Relaxed surfaces of NbO2 (P42/mnm)

Miller indices refer to the conventional cell with roughly a = 5.0 Å, c = 2.9 Å. A slab's termination, or an adsorbate's site, needn't be the most stable one. Unless it was free, the lattice is the bulk crystal's, which may come from another functional.

A (100) slab with H added as an adsorbate (HNb8O16), relaxed in RPBE with the first 16 atoms held:
25
Lattice="2.9279 4.9984 0 -2.9279 4.9984 0 0 0 24.3894" pbc="T T F"
O -1.464 4.425 6.074
O 1.464 4.425 6.074
Nb 0 4.862 7.271
Nb 0 9.861 7.271
O -1.464 6.105 8.007
O 1.464 6.105 8.007
O 0 3.51 8.593
O 0 8.509 8.593
Nb -1.464 7.362 9.722
Nb 1.464 7.362 9.722
O 0 1.216 10.698
O 0 6.214 10.698
O -1.464 3.715 11.192
O 1.464 3.715 11.192
Nb 0 4.863 12.167
Nb 0 9.861 12.167
O -1.451 6.033 13.263
O 1.451 6.033 13.263
O -0.001 3.62 13.886
O -0.001 8.756 13.904
Nb -1.34 7.389 14.566
Nb 1.339 7.389 14.566
O -0.001 1.865 15.891
O -0.001 6.995 15.972
H -0.001 1.33 16.702

A (100) slab with H added as an adsorbate (HNb8O16), relaxed in RPBE with the first 16 atoms held:
25
Lattice="2.9279 4.9984 0 -2.9279 4.9984 0 0 0 24.3894" pbc="T T F"
O -1.464 4.425 6.074
O 1.464 4.425 6.074
Nb 0 4.862 7.271
Nb 0 9.861 7.271
O -1.464 6.105 8.007
O 1.464 6.105 8.007
O 0 3.51 8.593
O 0 8.509 8.593
Nb -1.464 7.362 9.722
Nb 1.464 7.362 9.722
O 0 1.216 10.698
O 0 6.214 10.698
O -1.464 3.715 11.192
O 1.464 3.715 11.192
Nb 0 4.863 12.167
Nb 0 9.861 12.167
O -1.466 5.928 13.219
O 1.466 5.928 13.219
O 0 3.409 13.514
O 0 8.406 13.757
Nb -1.549 7.321 14.708
Nb 1.549 7.321 14.708
H 0 0.997 14.99
O 0 6.766 15.723
O 0 2.969 15.933
